Relaxed structures: Pm-3m TmAu(100) on Pnma TiSi(210)

4 cells of TmAu(100) on 1 of TiSi(210), with [011] along [001]; the film is strained by +0.5% and −1.9% in the plane and +0.9% along its normal. The learned potential PET-MAD placed the film on the substrate, for up to three pairs of terminations. DFT then relaxed up to 6 Å on each side of the interface, with the rest of the substrate held and the rest of the film rigid, and the same atoms of each slab alone.

The interface (16 Au, 20 Si, 20 Ti and 16 Tm atoms), relaxed in r2SCAN+rVV10:
72
Lattice="4.9881 0 0 0 9.7399 0 0 0 40.32" pbc="T T F"
Si 0.737 1.668 7.388
Si 1.755 6.538 7.387
Ti 1.88 4.033 7.827
Ti 0.613 8.901 7.825
Si 4.323 3.433 8.1
Si 3.159 8.303 8.099
Ti 3.141 1.139 8.244
Ti 4.34 6.01 8.246
Si 0.66 4.338 9.97
Si 1.832 9.208 9.969
Ti 0.654 1.777 10.056
Ti 1.839 6.647 10.056
Ti 3.108 3.752 10.567
Ti 4.372 8.623 10.567
Si 3.243 1.203 10.746
Si 4.238 6.073 10.747
Si 1.772 2.121 12.361
Si 0.722 6.991 12.361
Ti 0.639 4.425 12.508
Ti 1.855 9.295 12.508
Ti 4.349 1.549 12.999
Ti 3.133 6.419 12.999
Si 3.214 3.856 13.144
Si 4.269 8.726 13.144
Si 1.772 4.801 14.79
Si 0.725 9.672 14.791
Ti 1.884 2.243 14.931
Ti 0.614 7.113 14.927
Ti 4.358 4.236 15.434
Ti 3.128 9.108 15.432
Si 4.306 1.67 15.558
Si 3.181 6.54 15.551
Si 0.761 2.622 17.274
Si 1.745 7.492 17.264
Ti 0.621 0.079 17.367
Ti 1.884 4.949 17.363
Ti 4.301 6.929 17.739
Ti 3.193 2.061 17.753
Si 4.342 4.369 18.008
Si 3.15 9.237 18.004
Tm 1.112 2.659 20.116
Tm 1.348 7.536 20.095
Tm 3.744 0.219 20.546
Tm 3.776 5.136 20.54
Au 1.259 0.186 22.007
Au 1.288 5.06 21.997
Au 3.516 2.674 22.062
Au 3.588 7.54 22.165
Tm 1.102 2.636 23.769
Tm 1.129 7.503 23.78
Tm 3.642 0.221 23.912
Tm 3.651 5.066 23.911
Au 1.14 0.201 25.604
Au 3.634 2.636 25.604
Au 1.14 5.071 25.604
Au 3.634 7.506 25.604
Tm 3.634 0.201 27.374
Tm 1.14 2.636 27.374
Tm 3.634 5.071 27.374
Tm 1.14 7.506 27.374
Au 1.139 0.204 29.187
Au 3.633 2.639 29.187
Au 1.139 5.074 29.187
Au 3.633 7.509 29.187
Tm 3.63 0.199 31.048
Tm 1.136 2.634 31.048
Tm 3.63 5.069 31.048
Tm 1.136 7.504 31.048
Au 1.133 0.2 32.684
Au 3.627 2.635 32.684
Au 1.133 5.07 32.684
Au 3.627 7.505 32.684

The strained slab of Pm-3m TmAu(100) alone (16 Au and 16 Tm atoms), relaxed in r2SCAN+rVV10:
32
Lattice="4.9881 0 0 0 9.7399 0 0 0 25.6" pbc="T T F"
Tm 3.65 0.205 6.799
Tm 1.159 2.639 6.801
Tm 3.65 5.074 6.801
Tm 1.159 7.507 6.799
Au 1.154 0.202 8.303
Au 3.655 2.64 8.309
Au 1.154 5.073 8.309
Au 3.655 7.511 8.305
Tm 3.652 0.203 10.235
Tm 1.158 2.638 10.235
Tm 3.652 5.074 10.236
Tm 1.158 7.509 10.235
Au 1.158 0.203 11.979
Au 3.652 2.638 11.979
Au 1.158 5.073 11.979
Au 3.652 7.508 11.979
Tm 3.652 0.203 13.749
Tm 1.158 2.638 13.749
Tm 3.652 5.073 13.749
Tm 1.158 7.508 13.749
Au 1.157 0.206 15.563
Au 3.651 2.641 15.563
Au 1.157 5.076 15.563
Au 3.651 7.511 15.563
Tm 3.648 0.201 17.423
Tm 1.154 2.636 17.423
Tm 3.648 5.071 17.423
Tm 1.154 7.506 17.423
Au 1.151 0.202 19.059
Au 3.645 2.637 19.059
Au 1.151 5.072 19.059
Au 3.645 7.507 19.059

The interface (16 Au, 20 Si, 20 Ti and 16 Tm atoms), relaxed in r2SCAN+rVV10:
72
Lattice="4.9881 0 0 0 9.7399 0 0 0 38.4" pbc="T T F"
Si 0.737 1.668 6.723
Si 1.755 6.538 6.722
Ti 1.88 4.033 7.162
Ti 0.613 8.901 7.16
Si 4.323 3.433 7.436
Si 3.159 8.303 7.434
Ti 3.141 1.139 7.579
Ti 4.34 6.01 7.581
Si 0.66 4.338 9.306
Si 1.832 9.208 9.304
Ti 0.654 1.777 9.391
Ti 1.839 6.647 9.391
Ti 3.108 3.752 9.902
Ti 4.372 8.623 9.902
Si 3.243 1.203 10.082
Si 4.238 6.073 10.082
Si 1.772 2.121 11.697
Si 0.722 6.991 11.697
Ti 0.639 4.425 11.843
Ti 1.855 9.295 11.843
Ti 4.349 1.549 12.335
Ti 3.133 6.419 12.335
Si 3.213 3.853 12.492
Si 4.264 8.724 12.478
Si 1.751 4.802 14.119
Si 0.739 9.681 14.088
Ti 1.865 2.255 14.301
Ti 0.618 7.115 14.271
Ti 4.332 4.238 14.802
Ti 3.153 9.107 14.786
Si 4.31 1.675 14.886
Si 3.185 6.53 14.886
Ti 0.697 0.037 16.581
Ti 1.779 4.921 16.65
Si 1.825 7.488 16.575
Si 0.624 2.609 16.731
Ti 3.071 1.989 17.031
Ti 4.386 6.912 17.078
Si 3.288 9.253 17.443
Si 4.123 4.337 17.459
Au 4.914 0.734 19.115
Au 2.047 7.854 19.078
Au 2.255 3.317 19.209
Au 0.169 5.614 19.315
Tm 2.356 0.684 20.604
Tm 4.8 3.118 20.691
Tm 4.737 8.091 20.745
Tm 2.504 5.653 20.839
Au 4.913 0.752 22.529
Au 2.258 3.119 22.475
Au 0.01 5.582 22.476
Au 2.239 8.091 22.546
Tm 2.343 0.741 24.266
Tm 4.837 3.176 24.266
Tm 2.343 5.611 24.266
Tm 4.837 8.046 24.266
Au 4.837 0.741 26.036
Au 2.343 3.176 26.036
Au 4.837 5.611 26.036
Au 2.343 8.046 26.036
Tm 2.345 0.74 27.874
Tm 4.839 3.175 27.874
Tm 2.345 5.61 27.874
Tm 4.839 8.045 27.874
Au 4.835 0.742 29.793
Au 2.341 3.177 29.793
Au 4.835 5.612 29.793
Au 2.341 8.047 29.793
Tm 2.345 0.742 31.475
Tm 4.839 3.177 31.475
Tm 2.345 5.612 31.475
Tm 4.839 8.047 31.475

The strained slab of Pm-3m TmAu(100) alone (16 Au and 16 Tm atoms), relaxed in r2SCAN+rVV10:
32
Lattice="4.9881 0 0 0 9.7399 0 0 0 25.6" pbc="T T F"
Au 4.812 0.729 6.726
Au 2.318 3.163 6.726
Au 4.812 5.598 6.726
Au 2.318 8.034 6.726
Tm 2.319 0.728 8.273
Tm 4.813 3.163 8.273
Tm 2.319 5.598 8.273
Tm 4.813 8.033 8.273
Au 4.813 0.729 10.143
Au 2.319 3.164 10.143
Au 4.813 5.599 10.143
Au 2.319 8.034 10.143
Tm 2.32 0.729 11.85
Tm 4.814 3.164 11.85
Tm 2.32 5.599 11.85
Tm 4.814 8.034 11.85
Au 4.814 0.729 13.62
Au 2.32 3.164 13.62
Au 4.814 5.599 13.62
Au 2.32 8.034 13.62
Tm 2.322 0.727 15.457
Tm 4.816 3.162 15.457
Tm 2.322 5.597 15.457
Tm 4.816 8.032 15.457
Au 4.812 0.729 17.377
Au 2.318 3.164 17.377
Au 4.812 5.599 17.377
Au 2.318 8.034 17.377
Tm 2.321 0.729 19.059
Tm 4.816 3.164 19.059
Tm 2.321 5.599 19.059
Tm 4.816 8.034 19.059
